Relaxed structures: Fm-3m PbSe(100) on Pnnm In4Te3(010)

3 cells of PbSe(100) on 1 of In4Te3(010), with [011] along [001]; the film is strained by +2.4% and −1.5% in the plane and +0.1% along its normal. The learned potential PET-MAD placed the film on the substrate, for up to three pairs of terminations. DFT then relaxed up to 6 Å on each side of the interface, with the rest of the substrate held and the rest of the film rigid, and the same atoms of each slab alone.

The interface (24 In, 24 Pb, 24 Se and 18 Te atoms), relaxed in r2SCAN+rVV10:
90
Lattice="4.45 0 0 0 12.8343 0 0 0 64" pbc="T T F"
Te 4.448 8.245 6.777
In 4.447 11.348 7.199
In 2.222 8.19 8.536
Te 2.225 10.954 9.557
In 2.232 6.761 10.93
Te 2.233 1.772 11.328
In 4.448 10.904 11.525
Te 0.005 8.155 12.295
In 2.22 4.37 12.45
In 0.011 0.576 12.795
Te 0 4.62 14.322
Te 2.225 10.923 14.634
In 2.225 7.755 14.706
In 0 1.874 15.259
In 0 10.96 16.422
Te 2.225 1.911 17.047
In 2.225 5.079 16.975
Te 0 8.214 17.359
In 0 12.512 18.739
In 2.225 8.41 19.229
Te 0 4.664 19.396
Te 2.225 11.081 20.174
In 0 1.993 20.341
In 2.225 6.095 20.831
Te 2.225 1.797 22.211
Te 0 8.328 22.523
In 0 11.496 22.595
In 2.225 4.543 23.148
In 2.225 8.291 24.311
In 0 1.338 24.864
Te 0 4.506 24.936
Te 2.225 11.037 25.248
In 2.225 7.008 26.813
In 0 10.805 27.092
Te 2.22 1.895 27.285
In 2.204 4.597 28.298
Te 4.449 8.266 28.268
In 4.448 0.4 28.523
Te 4.435 4.65 30.241
In 4.419 1.846 30.882
Te 2.2 1.544 32.631
In 2.078 4.613 32.969
Se 0.033 4.243 35.566
Se 0.054 8.56 35.722
Pb 2.375 2.084 35.82
Pb 2.39 6.525 35.752
Pb 2.389 10.744 35.766
Se 0.051 12.81 35.782
Pb 0.091 4.259 38.641
Pb 0.088 0.004 38.706
Se 2.293 6.378 38.663
Pb 0.09 8.547 38.663
Se 2.293 10.672 38.656
Se 2.292 2.129 38.796
Pb 2.298 2.113 41.824
Se 0.073 4.252 41.824
Pb 2.298 6.391 41.824
Se 0.073 8.53 41.824
Pb 2.298 10.669 41.824
Se 0.073 12.808 41.824
Se 2.298 2.113 44.9
Pb 0.073 4.252 44.9
Se 2.298 6.391 44.9
Pb 0.073 8.53 44.9
Se 2.298 10.669 44.9
Pb 0.073 12.808 44.9
Pb 2.298 2.113 47.975
Se 0.073 4.252 47.975
Pb 2.298 6.391 47.975
Se 0.073 8.53 47.975
Pb 2.298 10.669 47.975
Se 0.073 12.808 47.975
Se 2.298 2.113 51.051
Pb 0.073 4.252 51.051
Se 2.298 6.391 51.051
Pb 0.073 8.53 51.051
Se 2.298 10.669 51.051
Pb 0.073 12.808 51.051
Se 0.071 4.247 54.243
Se 0.071 8.525 54.243
Se 0.071 12.803 54.243
Pb 2.296 2.111 54.263
Pb 2.296 6.389 54.263
Pb 2.296 10.667 54.263
Pb 0.064 4.251 57.119
Pb 0.064 8.529 57.119
Pb 0.064 12.807 57.119
Se 2.294 2.109 57.154
Se 2.294 6.387 57.154
Se 2.294 10.665 57.154

The strained slab of Fm-3m PbSe(100) alone (24 Pb and 24 Se atoms), relaxed in r2SCAN+rVV10:
48
Lattice="4.45 0 0 0 12.8343 0 0 0 34.56" pbc="T T F"
Se 0.138 0.003 6.566
Pb 2.209 2.146 6.595
Se 0.143 4.283 6.566
Pb 2.2 6.425 6.596
Se 0.14 8.56 6.563
Pb 2.203 10.702 6.595
Pb 0.091 0.004 9.461
Se 2.337 2.143 9.472
Pb 0.093 4.282 9.461
Se 2.335 6.418 9.47
Pb 0.091 8.56 9.459
Se 2.334 10.694 9.472
Se 0.077 0.007 12.666
Pb 2.302 2.146 12.666
Se 0.077 4.285 12.666
Pb 2.302 6.424 12.666
Se 0.077 8.563 12.666
Pb 2.302 10.702 12.666
Pb 0.077 0.007 15.742
Se 2.302 2.146 15.742
Pb 0.077 4.285 15.742
Se 2.302 6.424 15.742
Pb 0.077 8.563 15.742
Se 2.302 10.702 15.742
Se 0.077 0.007 18.818
Pb 2.302 2.146 18.818
Se 0.077 4.285 18.818
Pb 2.302 6.424 18.818
Se 0.077 8.563 18.818
Pb 2.302 10.702 18.818
Pb 0.077 0.007 21.894
Se 2.302 2.146 21.894
Pb 0.077 4.285 21.894
Se 2.302 6.424 21.894
Pb 0.077 8.563 21.894
Se 2.302 10.702 21.894
Se 0.075 0.003 25.086
Pb 2.3 2.144 25.106
Se 0.075 4.281 25.086
Pb 2.3 6.422 25.106
Se 0.075 8.559 25.086
Pb 2.3 10.7 25.106
Pb 0.068 0.006 27.961
Se 2.298 2.142 27.997
Pb 0.068 4.285 27.961
Se 2.298 6.42 27.997
Pb 0.068 8.563 27.961
Se 2.298 10.698 27.997
